Relaxed structures from a DFT study of interstitial N at the 30° Shockley partial in Ge (Fd-3m)

They can include metastable forms and reference structures, such as a clean host or a free molecule. Learned potentials proposed many of the starting structures, and made any amorphous part.

The defect in the dipole's cell (Ge576N, charge -1), relaxed in r2SCAN:
577
Lattice="21.4749 -19.7064 0.976 20.3655 19.7064 -0.8394 0 0 16.0607" pbc="T T T"
Ge 12.506 9.447 -0.385
Ge 14.779 12.936 -0.402
Ge 28.774 10.245 -0.271
Ge 14.805 10.389 -0.323
Ge 17.219 6.16 -0.19
Ge 26.498 6.956 -0.184
Ge 19.518 9.427 -0.167
Ge 26.473 9.406 -0.195
Ge 21.842 10.237 -0.152
Ge 17.183 13.57 -0.167
Ge 17.278 3.698 -0.11
Ge 24.25 3.681 -0.084
Ge 24.191 6.136 -0.14
Ge 19.544 6.967 -0.148
Ge 21.85 12.696 -0.121
Ge 24.168 13.513 -0.14
Ge 24.211 15.97 -0.067
Ge 17.36 16.016 0.015
Ge 19.679 16.837 0.018
Ge 15.201 0.408 0.065
Ge 22.048 0.404 0.052
Ge 26.89 -2.873 0.238
Ge 12.938 -0.429 0.153
Ge 12.97 -2.9 0.288
Ge 31.716 -3.572 0.407
Ge 10.747 -6.306 0.469
Ge 31.668 -6.074 0.481
Ge 10.743 -3.898 0.464
Ge 8.411 -7.03 0.59
Ge 6.147 -2.899 0.71
Ge 6.211 -0.413 0.887
Ge 34.021 -2.651 1.018
Ge 3.958 0.429 0.989
Ge 41.325 -0.398 1.144
Ge 39.058 0.487 1.228
Ge 4.239 2.888 1.209
Ge 6.607 3.688 1.279
Ge 6.651 6.156 1.361
Ge 34.282 -0.242 1.455
Ge 34.564 3.812 1.571
Ge 34.582 6.239 1.588
Ge 8.999 6.946 1.564
Ge 11.345 10.285 1.602
Ge 11.44 2.811 1.744
Ge 13.711 6.148 1.718
Ge 29.962 7.002 1.689
Ge 29.944 9.441 1.707
Ge 15.995 9.501 1.713
Ge 9.607 -0.655 1.799
Ge 32.251 3.049 1.772
Ge 13.757 3.679 1.817
Ge 27.671 6.146 1.812
Ge 16.024 7.013 1.776
Ge 25.316 10.223 1.822
Ge 18.343 10.26 1.826
Ge 18.349 12.722 1.846
Ge 25.315 12.673 1.847
Ge 18.46 2.865 1.919
Ge 25.425 2.862 1.924
Ge 20.773 3.684 1.932
Ge 27.721 3.691 1.865
Ge 20.713 6.141 1.868
Ge 23.028 6.954 1.867
Ge 23.002 9.409 1.852
Ge 20.69 13.526 1.89
Ge 30.118 -0.381 2.027
Ge 25.556 0.405 2.01
Ge 20.791 15.982 2.004
Ge 23.105 16.809 1.978
Ge 16.289 -0.418 2.126
Ge 23.255 -0.416 2.05
Ge 11.755 0.385 2.134
Ge 18.588 0.411 2.078
Ge 18.795 -16.763 2.241
Ge 21.114 -15.96 2.196
Ge 21.066 -3.687 2.198
Ge 16.418 -2.875 2.219
Ge 23.378 -2.871 2.195
Ge 21.151 -13.506 2.261
Ge 16.529 -12.672 2.331
Ge 23.474 -12.696 2.267
Ge 16.525 -10.226 2.347
Ge 23.484 -10.236 2.292
Ge 18.836 -9.411 2.299
Ge 25.812 -9.425 2.331
Ge 18.809 -6.959 2.28
Ge 25.798 -6.962 2.304
Ge 21.121 -6.142 2.26
Ge 14.127 -3.712 2.293
Ge 28.099 -3.671 2.286
Ge 30.431 -2.817 2.348
Ge 14.169 -6.166 2.352
Ge 28.126 -6.138 2.376
Ge 9.587 -3.013 2.44
Ge 32.237 0.708 2.42
Ge 30.493 -10.273 2.485
Ge 11.894 -9.462 2.475
Ge 11.88 -7.024 2.49
Ge 32.842 -6.932 2.524
Ge 7.258 -6.224 2.619
Ge 35.183 -6.106 2.694
Ge 7.283 -3.784 2.663
Ge 7.587 0.373 2.808
Ge 35.253 -3.647 2.885
Ge 37.626 -2.854 2.968
Ge 2.851 -0.424 2.996
Ge 0.575 0.43 3.066
Ge 37.907 -0.397 3.198
Ge 7.806 2.823 3.268
Ge 35.658 0.454 3.369
Ge 35.71 2.927 3.519
Ge 10.177 6.082 3.606
Ge 33.425 7.03 3.612
Ge 12.513 9.43 3.638
Ge 10.176 3.584 3.678
Ge 31.095 3.912 3.746
Ge 31.088 6.312 3.728
Ge 12.511 6.944 3.699
Ge 28.791 10.226 3.749
Ge 14.847 10.262 3.744
Ge 14.866 12.736 3.742
Ge 17.21 6.158 3.802
Ge 26.51 6.961 3.829
Ge 19.516 9.424 3.837
Ge 26.479 9.412 3.821
Ge 14.952 2.856 3.868
Ge 28.874 2.892 3.88
Ge 17.27 3.692 3.895
Ge 24.259 3.682 3.929
Ge 24.202 6.137 3.874
Ge 19.537 6.964 3.861
Ge 21.841 10.236 3.859
Ge 21.853 12.695 3.885
Ge 17.209 13.533 3.871
Ge 24.177 13.511 3.87
Ge 28.911 0.42 4.002
Ge 21.953 2.865 3.951
Ge 17.277 15.995 3.992
Ge 24.246 15.969 3.95
Ge 19.619 16.816 4.012
Ge 19.796 -0.409 4.077
Ge 26.644 -0.412 4.073
Ge 15.077 0.403 4.114
Ge 22.095 0.41 4.056
Ge 22.236 -16.805 4.194
Ge 24.572 -15.982 4.204
Ge 17.59 -3.692 4.226
Ge 24.56 -3.693 4.224
Ge 19.889 -2.865 4.191
Ge 12.771 -0.458 4.232
Ge 17.646 -15.948 4.268
Ge 17.675 -13.499 4.322
Ge 24.625 -13.521 4.278
Ge 19.992 -12.69 4.279
Ge 26.963 -12.713 4.334
Ge 19.993 -10.234 4.302
Ge 22.312 -9.421 4.296
Ge 15.341 -6.968 4.349
Ge 22.288 -6.963 4.276
Ge 24.609 -6.151 4.295
Ge 17.645 -6.145 4.287
Ge 12.973 -2.905 4.312
Ge 26.877 -2.862 4.254
Ge 26.985 -10.243 4.351
Ge 15.364 -9.416 4.365
Ge 29.331 -6.944 4.407
Ge 31.69 -3.592 4.432
Ge 13.064 -10.252 4.459
Ge 29.324 -9.429 4.465
Ge 10.7 -6.179 4.497
Ge 31.669 -6.087 4.496
Ge 10.686 -3.715 4.499
Ge 8.408 -7.031 4.611
Ge 6.201 -2.931 4.721
Ge 6.412 -0.464 4.832
Ge 34.075 -2.831 4.87
Ge 4.113 0.407 4.955
Ge 32.309 0.657 4.972
Ge 41.24 -0.418 5.188
Ge 4.263 2.876 5.215
Ge 34.446 -0.407 5.322
Ge 38.956 0.426 5.274
Ge 6.621 3.676 5.275
Ge 6.658 6.147 5.365
Ge 34.587 3.789 5.546
Ge 32.29 3.002 5.648
Ge 34.591 6.222 5.591
Ge 9.002 6.936 5.573
Ge 11.341 10.268 5.618
Ge 13.701 6.121 5.738
Ge 11.406 2.788 5.774
Ge 13.739 3.65 5.836
Ge 27.663 6.154 5.841
Ge 16.036 6.943 5.801
Ge 29.955 7.015 5.779
Ge 16.03 9.401 5.752
Ge 29.942 9.45 5.764
Ge 18.355 10.233 5.844
Ge 25.312 10.218 5.839
Ge 30.258 -0.363 5.936
Ge 18.463 2.873 5.928
Ge 20.775 3.687 5.945
Ge 27.71 3.7 5.884
Ge 20.712 6.143 5.879
Ge 23.028 6.954 5.878
Ge 22.998 9.408 5.865
Ge 18.377 12.696 5.871
Ge 25.305 12.668 5.868
Ge 20.706 13.517 5.904
Ge 25.416 2.867 5.952
Ge 20.768 15.976 5.995
Ge 23.095 16.806 5.971
Ge 16.327 -0.419 6.091
Ge 23.227 -0.415 6.099
Ge 18.614 0.416 6.059
Ge 25.52 0.412 6.08
Ge 21.086 -15.979 6.216
Ge 21.055 -3.688 6.21
Ge 16.425 -2.875 6.228
Ge 23.362 -2.871 6.205
Ge 18.761 -16.807 6.25
Ge 21.134 -13.521 6.28
Ge 16.53 -12.675 6.343
Ge 23.46 -12.702 6.285
Ge 23.477 -10.241 6.307
Ge 18.832 -9.415 6.315
Ge 25.807 -9.428 6.346
Ge 18.803 -6.962 6.297
Ge 25.796 -6.962 6.316
Ge 21.113 -6.144 6.275
Ge 14.135 -3.714 6.316
Ge 28.091 -3.665 6.296
Ge 11.577 0.354 6.255
Ge 16.522 -10.228 6.363
Ge 14.176 -6.168 6.364
Ge 28.127 -6.136 6.382
Ge 30.424 -2.806 6.355
Ge 30.489 -10.284 6.5
Ge 11.896 -9.467 6.474
Ge 11.885 -7.03 6.461
Ge 32.829 -6.952 6.544
Ge 7.248 -6.234 6.643
Ge 9.556 -3.004 6.592
Ge 35.177 -6.159 6.728
Ge 7.265 -3.796 6.717
Ge 35.229 -3.689 6.859
Ge 2.906 -0.426 6.945
Ge 7.397 0.406 6.933
Ge 37.59 -2.887 6.988
Ge 0.619 0.414 7.029
Ge 9.534 -0.651 7.264
Ge 37.749 -0.418 7.258
Ge 7.767 2.839 7.302
Ge 35.449 0.44 7.431
Ge 35.658 2.906 7.536
Ge 10.163 6.075 7.626
Ge 33.439 6.992 7.632
Ge 10.155 3.583 7.699
Ge 31.146 6.142 7.737
Ge 12.501 6.927 7.715
Ge 12.506 9.406 7.651
Ge 14.855 10.193 7.745
Ge 14.888 12.647 7.721
Ge 31.17 3.675 7.752
Ge 17.223 6.147 7.837
Ge 26.471 9.406 7.84
Ge 28.773 10.242 7.776
Ge 14.966 2.854 7.882
Ge 28.873 2.884 7.891
Ge 17.281 3.689 7.917
Ge 24.188 6.138 7.894
Ge 19.544 6.963 7.882
Ge 26.496 6.957 7.852
Ge 19.52 9.423 7.864
Ge 21.843 10.234 7.878
Ge 21.849 12.693 7.91
Ge 17.211 13.507 7.878
Ge 24.167 13.51 7.89
Ge 29.084 0.439 7.973
Ge 21.944 2.863 7.969
Ge 24.249 3.684 7.951
Ge 17.282 15.968 7.997
Ge 24.209 15.967 7.964
Ge 19.623 16.803 8.018
Ge 19.745 -0.411 8.105
Ge 26.769 -0.415 8.059
Ge 15.202 0.406 8.096
Ge 22.045 0.407 8.085
Ge 22.237 -16.82 8.198
Ge 24.574 -15.994 8.207
Ge 17.584 -3.692 8.246
Ge 24.54 -3.694 8.227
Ge 19.885 -2.868 8.21
Ge 12.938 -0.43 8.184
Ge 17.615 -15.986 8.28
Ge 17.657 -13.527 8.335
Ge 24.622 -13.533 8.284
Ge 19.974 -12.706 8.296
Ge 26.962 -12.731 8.343
Ge 19.985 -10.247 8.316
Ge 22.303 -9.429 8.31
Ge 22.281 -6.97 8.286
Ge 24.599 -6.155 8.302
Ge 17.634 -6.149 8.306
Ge 12.973 -2.901 8.321
Ge 26.853 -2.871 8.253
Ge 26.977 -10.26 8.363
Ge 15.357 -9.43 8.383
Ge 15.33 -6.979 8.369
Ge 29.31 -6.962 8.419
Ge 31.643 -3.614 8.44
Ge 13.051 -10.262 8.478
Ge 29.312 -9.445 8.478
Ge 10.745 -6.303 8.505
Ge 31.644 -6.107 8.51
Ge 10.745 -3.898 8.5
Ge 8.41 -7.032 8.629
Ge 6.146 -2.901 8.741
Ge 34.018 -2.854 8.826
Ge 6.208 -0.416 8.915
Ge 3.952 0.422 9.017
Ge 41.293 -0.43 9.16
Ge 39.008 0.412 9.225
Ge 4.234 2.88 9.239
Ge 6.602 3.679 9.309
Ge 6.641 6.143 9.39
Ge 34.309 -0.452 9.453
Ge 34.581 3.706 9.616
Ge 34.591 6.161 9.621
Ge 8.99 6.926 9.591
Ge 11.331 10.249 9.626
Ge 29.971 6.98 9.746
Ge 9.604 -0.655 9.83
Ge 11.435 2.808 9.777
Ge 32.278 2.924 9.806
Ge 13.755 3.669 9.849
Ge 13.71 6.134 9.753
Ge 27.671 6.145 9.849
Ge 16.039 6.956 9.829
Ge 16.024 9.417 9.788
Ge 29.949 9.426 9.751
Ge 27.722 3.692 9.909
Ge 20.71 6.141 9.903
Ge 23.025 6.956 9.901
Ge 22.998 9.41 9.886
Ge 18.35 10.243 9.869
Ge 25.312 10.224 9.855
Ge 18.364 12.708 9.901
Ge 25.311 12.674 9.879
Ge 20.696 13.519 9.928
Ge 25.556 0.405 10.046
Ge 18.458 2.869 9.956
Ge 25.425 2.861 9.96
Ge 20.772 3.684 9.965
Ge 20.754 15.978 10.019
Ge 23.078 16.804 9.997
Ge 23.254 -0.419 10.081
Ge 30.115 -0.408 10.07
Ge 18.587 0.413 10.112
Ge 21.082 -15.992 10.221
Ge 21.062 -3.691 10.227
Ge 23.374 -2.875 10.226
Ge 16.288 -0.417 10.158
Ge 11.753 0.382 10.165
Ge 18.761 -16.824 10.256
Ge 21.13 -13.535 10.289
Ge 23.454 -12.718 10.295
Ge 23.464 -10.258 10.318
Ge 18.829 -9.425 10.329
Ge 18.806 -6.969 10.31
Ge 25.764 -6.987 10.323
Ge 21.117 -6.149 10.29
Ge 14.13 -3.711 10.326
Ge 28.022 -3.707 10.29
Ge 16.421 -2.874 10.252
Ge 30.321 -2.858 10.343
Ge 16.52 -12.698 10.361
Ge 16.518 -10.245 10.377
Ge 25.789 -9.45 10.356
Ge 14.169 -6.165 10.385
Ge 28.082 -6.172 10.389
Ge 30.476 -10.299 10.514
Ge 11.895 -9.466 10.509
Ge 11.88 -7.026 10.523
Ge 32.817 -6.978 10.546
Ge 9.584 -3.011 10.472
Ge 32.298 0.556 10.475
Ge 7.254 -6.221 10.652
Ge 35.199 -6.249 10.666
Ge 7.28 -3.782 10.695
Ge 35.256 -3.816 10.698
Ge 7.582 0.371 10.837
Ge 37.592 -2.915 10.984
Ge 2.835 -0.429 11.018
Ge 0.55 0.41 11.086
Ge 37.916 -0.456 11.235
Ge 7.801 2.82 11.299
Ge 35.629 0.238 11.472
Ge 35.69 2.778 11.588
Ge 10.171 6.076 11.638
Ge 33.433 6.998 11.632
Ge 10.172 3.581 11.71
Ge 12.506 6.935 11.732
Ge 12.501 9.417 11.668
Ge 14.864 12.701 11.739
Ge 31.143 3.805 11.793
Ge 31.113 6.229 11.763
Ge 14.84 10.235 11.778
Ge 28.789 10.229 11.778
Ge 14.949 2.857 11.904
Ge 28.884 2.873 11.914
Ge 17.27 3.688 11.942
Ge 24.2 6.137 11.906
Ge 17.212 6.151 11.865
Ge 19.537 6.963 11.901
Ge 26.508 6.96 11.862
Ge 19.518 9.423 11.882
Ge 26.478 9.412 11.852
Ge 21.841 10.238 11.895
Ge 21.854 12.698 11.925
Ge 17.197 13.529 11.914
Ge 24.176 13.513 11.903
Ge 28.919 0.406 12.041
Ge 21.953 2.862 11.983
Ge 24.258 3.68 11.962
Ge 17.254 15.992 12.03
Ge 24.23 15.973 11.973
Ge 19.6 16.812 12.041
Ge 19.796 -0.411 12.109
Ge 26.651 -0.427 12.101
Ge 15.076 0.404 12.147
Ge 22.096 0.407 12.087
Ge 22.219 -16.825 12.216
Ge 24.554 -16.001 12.23
Ge 19.894 -2.868 12.225
Ge 17.612 -16.009 12.289
Ge 17.656 -13.544 12.346
Ge 24.605 -13.544 12.305
Ge 19.974 -12.716 12.308
Ge 19.983 -10.255 12.332
Ge 22.302 -9.435 12.325
Ge 22.281 -6.975 12.306
Ge 17.646 -6.15 12.318
Ge 24.602 -6.163 12.325
Ge 17.593 -3.696 12.259
Ge 24.552 -3.703 12.257
Ge 12.972 -2.903 12.343
Ge 26.868 -2.879 12.288
Ge 12.769 -0.455 12.264
Ge 26.939 -12.744 12.363
Ge 26.95 -10.284 12.376
Ge 15.363 -9.426 12.394
Ge 15.341 -6.976 12.379
Ge 29.245 -7.026 12.415
Ge 31.498 -3.738 12.362
Ge 13.066 -10.276 12.481
Ge 29.278 -9.49 12.491
Ge 10.698 -6.176 12.525
Ge 31.549 -6.197 12.492
Ge 10.685 -3.713 12.529
Ge 8.406 -7.029 12.64
Ge 33.889 -3.218 12.606
Ge 6.189 -2.928 12.746
Ge 6.405 -0.461 12.86
Ge 4.103 0.403 12.981
Ge 32.433 0.458 13.078
Ge 41.241 -0.421 13.227
Ge 4.254 2.872 13.241
Ge 38.97 0.447 13.298
Ge 6.613 3.67 13.306
Ge 6.648 6.138 13.395
Ge 34.558 -0.801 13.515
Ge 34.604 3.766 13.585
Ge 34.593 6.205 13.615
Ge 8.99 6.925 13.605
Ge 11.311 10.245 13.643
Ge 32.349 2.869 13.701
Ge 11.404 2.794 13.808
Ge 13.698 6.131 13.776
Ge 29.961 7 13.787
Ge 16.009 9.447 13.811
Ge 29.945 9.439 13.779
Ge 13.736 3.658 13.872
Ge 27.715 3.692 13.912
Ge 20.714 6.142 13.914
Ge 27.667 6.146 13.867
Ge 16.024 6.974 13.853
Ge 23.028 6.954 13.91
Ge 22.999 9.409 13.898
Ge 18.347 10.246 13.882
Ge 25.312 10.221 13.869
Ge 18.368 12.709 13.914
Ge 25.306 12.671 13.899
Ge 20.7 13.525 13.941
Ge 30.272 -0.404 13.959
Ge 18.463 2.869 13.968
Ge 25.421 2.86 13.98
Ge 20.775 3.685 13.977
Ge 20.763 15.986 14.028
Ge 23.091 16.81 14.001
N 34.601 -4.2 14.077
Ge 16.327 -0.42 14.123
Ge 23.231 -0.42 14.129
Ge 18.615 0.413 14.094
Ge 25.525 0.403 14.106
Ge 21.093 -15.972 14.241
Ge 21.062 -3.691 14.246
Ge 23.373 -2.876 14.245
Ge 18.773 -16.792 14.271
Ge 21.136 -13.517 14.309
Ge 23.46 -12.702 14.314
Ge 23.474 -10.243 14.338
Ge 18.834 -9.418 14.345
Ge 18.806 -6.964 14.328
Ge 25.791 -6.97 14.349
Ge 21.118 -6.148 14.308
Ge 14.135 -3.715 14.346
Ge 28.098 -3.686 14.329
Ge 16.425 -2.876 14.258
Ge 11.576 0.359 14.288
Ge 16.53 -12.686 14.369
Ge 16.524 -10.236 14.39
Ge 25.803 -9.435 14.376
Ge 14.176 -6.169 14.391
Ge 28.121 -6.154 14.412
Ge 30.434 -2.841 14.368
Ge 30.465 -10.303 14.528
Ge 11.896 -9.47 14.49
Ge 11.885 -7.032 14.483
Ge 32.73 -6.991 14.538
Ge 34.975 -5.997 14.485
Ge 9.551 -3.001 14.619
Ge 7.247 -6.228 14.671
Ge 7.258 -3.79 14.741
Ge 2.911 -0.423 14.979
Ge 7.395 0.41 14.963
Ge 35.356 -2.823 15.067
Ge 37.771 -2.752 15.085
Ge 0.631 0.428 15.058
Ge 9.533 -0.649 15.292
Ge 37.807 -0.295 15.335
Ge 7.767 2.844 15.332
Ge 35.468 0.564 15.461
Ge 35.698 2.992 15.605
Ge 33.434 7.011 15.643
Ge 10.155 3.595 15.734
Ge 31.175 3.68 15.744
Ge 10.168 6.09 15.657
Ge 31.146 6.146 15.746
Ge 12.505 6.958 15.748
Ge 14.966 2.857 15.914
Ge 28.884 2.875 15.913
Ge 29.088 0.425 15.985
Ge 21.946 2.86 15.998
Ge 19.748 -0.416 16.136
Ge 26.775 -0.419 16.086
Ge 22.244 -16.807 16.226
Ge 24.58 -15.986 16.237
Ge 19.886 -2.871 16.241
Ge 17.654 -15.944 16.314
Ge 24.629 -13.524 16.315
Ge 19.992 -12.684 16.327
Ge 19.997 -10.23 16.349
Ge 22.315 -9.417 16.343
Ge 22.294 -6.96 16.322
Ge 17.636 -6.148 16.335
Ge 24.615 -6.148 16.341
Ge 17.584 -3.693 16.275
Ge 24.566 -3.689 16.27
Ge 17.677 -13.496 16.367
Ge 26.968 -12.721 16.375
Ge 26.986 -10.247 16.395
Ge 15.359 -9.429 16.409
Ge 15.331 -6.979 16.396
Ge 13.049 -10.249 16.497
Ge 29.323 -9.426 16.51
Ge 29.327 -6.937 16.455
